Relaxed structures: Fm-3m Cs2TeCl6(100) on P41212 SiO2(001)

1 cell of Cs2TeCl6(100) on 2 of SiO2(001), with [011] along [110]; the film is strained by −4.6% and −4.6% in the plane and +3.9% along its normal. The learned potential PET-MAD placed the film on the substrate, for up to three pairs of terminations. DFT then relaxed up to 6 Å on each side of the interface, with the rest of the substrate held and the rest of the film rigid, and the same atoms of each slab alone.

The interface (24 Cl, 8 Cs, 44 O, 22 Si and 4 Te atoms), relaxed in r2SCAN+rVV10:
102
Lattice="4.9536 4.9536 0 -4.9536 4.9536 0 0 0 53.76" pbc="T T F"
O -0.788 1.311 6.755
O -0.788 6.264 6.755
Si 0.475 0.944 7.5
Si 0.475 5.897 7.5
O -3.851 4.433 7.667
O 1.103 4.433 7.667
O 1.343 1.916 8.436
O 1.343 6.87 8.436
Si -3.424 3.457 8.886
Si 1.529 3.457 8.886
O -1.89 3.669 9.323
O 3.064 3.669 9.323
O 0.587 3.775 10.165
O 0.587 8.728 10.165
Si -0.954 3.99 10.598
Si -0.954 8.944 10.598
O -1.163 5.53 11.037
O 3.791 5.529 11.037
O -1.302 3.046 11.856
O -1.302 7.999 11.856
Si -1.513 1.513 12.306
Si -1.513 6.466 12.306
O -3.046 6.256 12.756
O 1.908 6.256 12.756
O -0.569 1.174 13.57
O -0.569 6.128 13.57
Si 0.964 0.964 14.02
Si 0.964 5.918 14.02
O -3.779 4.385 14.47
O 1.174 4.385 14.47
O 1.302 1.908 15.284
O 1.303 6.862 15.284
Si -3.441 3.441 15.734
Si 1.513 3.441 15.734
O -1.908 3.651 16.184
O 3.046 3.651 16.184
O 0.569 3.779 16.998
O 0.569 8.733 16.998
Si -0.964 3.989 17.448
Si 3.989 3.989 17.448
O -1.174 5.523 17.898
O 3.779 5.523 17.898
O -1.302 3.046 18.712
O -1.302 7.999 18.712
Si -1.513 1.513 19.161
Si -1.513 6.466 19.161
O 1.884 6.243 19.498
O -3.026 6.226 19.692
O -0.605 1.209 20.44
O -0.532 6.116 20.419
Si 1.022 5.897 20.81
Si 0.912 0.955 20.916
O 1.318 4.366 21.249
O -3.988 4.365 21.371
O 1.496 6.846 22.028
O 1.196 1.906 22.194
Si 1.53 3.452 22.568
Si 1.481 8.366 22.572
O -1.993 3.961 22.928
O 3.026 3.484 23.14
O 0.513 3.968 23.715
O 0.527 8.386 23.879
Si -0.959 4.548 24.028
O -0.976 6.155 24.047
Si -0.949 7.786 24.288
Cs 0.823 1.123 25.733
O -1.4 8.207 25.742
Cl -1.54 3.734 25.78
Cl 3.387 6.021 28.014
Te -1.454 8.405 27.953
Cl 0.96 3.446 28.123
Cl 1.061 8.494 28.09
Cl -1.436 5.925 28.179
Cl 3.513 3.522 30.495
Cs -3.924 5.974 30.783
Cs 1.043 5.982 30.753
Cl -1.436 3.495 30.892
Te -1.436 3.497 33.458
Cl 1.088 3.541 33.457
Cl 3.564 5.923 33.46
Cl -1.477 6.024 33.459
Cl 0.992 8.412 33.458
Cl -1.436 3.498 36.026
Cs -3.912 5.977 36.153
Cs 1.043 5.975 36.154
Cl -1.434 8.451 36.282
Cl 0.992 3.458 38.849
Cl 3.477 6.024 38.85
Te -1.436 8.451 38.85
Cl 1.088 8.494 38.848
Cl -1.389 5.923 38.851
Cl -1.434 8.45 41.42
Cs -3.912 5.973 41.532
Cs 1.041 5.975 41.572
Cl -1.434 3.495 41.77
Cl 3.572 5.916 44.229
Cl -1.482 6.027 44.226
Te -1.432 3.496 44.329
Cl 1.106 3.538 44.269
Cl 0.984 8.403 44.268
Cs -3.907 5.974 46.645
Cl -1.429 3.501 46.94

The strained slab of Fm-3m Cs2TeCl6(100) alone (24 Cl, 8 Cs and 4 Te atoms), relaxed in r2SCAN+rVV10:
36
Lattice="4.9536 4.9536 0 -4.9536 4.9536 0 0 0 35.84" pbc="T T F"
Cl -1.35 8.411 7.147
Cs 1.114 5.921 7.45
Cl 3.617 6.012 9.817
Te -1.329 8.432 9.764
Cl 1.204 8.429 9.817
Cl 1.091 3.475 9.851
Cl -1.323 5.897 9.854
Cl -1.317 8.443 12.312
Cs -3.795 5.96 12.503
Cs 1.159 5.965 12.527
Cl -1.317 3.484 12.654
Te -1.314 3.488 15.22
Cl 1.21 3.531 15.218
Cl 3.686 5.913 15.221
Cl -1.355 6.015 15.22
Cl 1.114 8.402 15.219
Cl -1.314 3.489 17.788
Cs -3.79 5.968 17.915
Cs 1.165 5.965 17.915
Cl -1.312 8.442 18.043
Cl 1.114 3.448 20.611
Cl -1.267 5.913 20.613
Cl 3.599 6.015 20.611
Te -1.314 8.441 20.611
Cl 1.21 8.485 20.61
Cl -1.312 8.44 23.182
Cs -3.79 5.963 23.294
Cs 1.163 5.965 23.333
Cl -1.312 3.486 23.531
Cl 1.228 3.529 26.03
Cl 3.694 5.907 25.99
Cl -1.36 6.017 25.987
Cl 1.105 8.394 26.03
Te -1.31 3.487 26.09
Cs -3.785 5.965 28.407
Cl -1.307 3.491 28.702

The interface (24 Cl, 8 Cs, 44 O, 22 Si and 4 Te atoms), relaxed in r2SCAN+rVV10:
102
Lattice="4.9536 4.9536 0 -4.9536 4.9536 0 0 0 56" pbc="T T F"
O -1.911 6.255 7.236
O 3.043 6.255 7.236
Si -3.047 5.896 8.162
Si 1.907 5.896 8.162
O -3.693 4.457 8.461
O 1.261 4.457 8.461
O 1.221 1.936 9.233
O 1.221 6.889 9.233
Si -3.45 3.454 9.708
Si 1.504 3.454 9.708
O -1.915 3.633 10.181
O 3.039 3.633 10.181
O 0.56 3.786 10.969
O 0.56 8.74 10.969
Si -0.968 3.989 11.436
Si 3.986 3.989 11.436
O -1.185 5.525 11.88
O 3.769 5.525 11.88
O -1.302 3.046 12.701
O -1.302 7.999 12.701
Si -1.513 1.513 13.151
Si -1.513 6.466 13.151
O -3.046 6.256 13.601
O 1.908 6.256 13.601
O -0.569 1.174 14.415
O -0.569 6.128 14.415
Si 0.964 0.964 14.864
Si 0.964 5.918 14.864
O -3.779 4.385 15.314
O 1.174 4.385 15.314
O 1.302 1.908 16.128
O 1.303 6.862 16.128
Si -3.441 3.441 16.578
Si 1.513 3.441 16.578
O -1.908 3.651 17.028
O 3.046 3.651 17.028
O 0.569 3.779 17.842
O 0.569 8.733 17.842
Si -0.964 3.989 18.292
Si 3.989 3.989 18.292
O -1.174 5.523 18.742
O 3.779 5.523 18.742
O -1.302 3.046 19.556
O -1.302 7.999 19.556
Si -1.513 1.513 20.006
Si -1.513 6.466 20.006
O 1.891 6.212 20.366
O -3.032 6.269 20.527
O -0.595 1.17 21.276
O -0.542 6.162 21.273
Si 1.003 5.91 21.673
Si 0.929 0.968 21.757
O -3.839 4.386 22.202
O 1.181 4.378 22.151
O 1.528 6.86 22.87
O 1.156 1.91 23.053
Si -3.344 3.426 23.402
Si 1.426 3.458 23.453
O 2.999 3.53 23.871
O -1.89 3.843 23.888
O -0.858 6.142 24.578
O 0.537 8.453 24.649
O 0.542 3.908 24.715
Si -0.89 7.71 24.785
Si -0.95 4.537 25.062
O -1.472 4.388 26.51
Cl -1.509 8.173 26.746
Cs -3.908 5.633 27.091
Te -1.141 7.779 29.869
Cl 1.308 2.853 30.046
Cl -1.168 5.32 30.046
Cl 3.802 5.342 30.034
Cl 1.338 7.829 29.997
Cl -1.14 7.816 32.298
Cs 1.329 5.343 32.56
Cs -3.642 5.352 32.583
Cl -1.165 2.879 32.734
Te -1.164 2.878 35.278
Cl 1.363 2.918 35.278
Cl 3.833 5.307 35.277
Cl -1.203 5.403 35.278
Cl 1.262 7.785 35.28
Cl -1.163 2.878 37.846
Cs -3.64 5.353 37.973
Cs 1.316 5.353 37.973
Cl -1.163 7.83 38.102
Cl 1.262 2.831 40.671
Cl -1.121 5.307 40.668
Cl 3.75 5.403 40.669
Te -1.164 7.831 40.669
Cl 1.363 7.872 40.67
Cl -1.165 7.83 43.24
Cs -3.64 5.354 43.391
Cs 1.312 5.354 43.352
Cl -1.166 2.876 43.59
Cl 1.366 2.924 46.045
Cl 1.255 7.777 46.049
Te -1.165 2.874 46.149
Cl 3.831 5.289 46.088
Cl -1.212 5.412 46.088
Cs 1.313 5.349 48.465
Cl -1.161 2.87 48.76
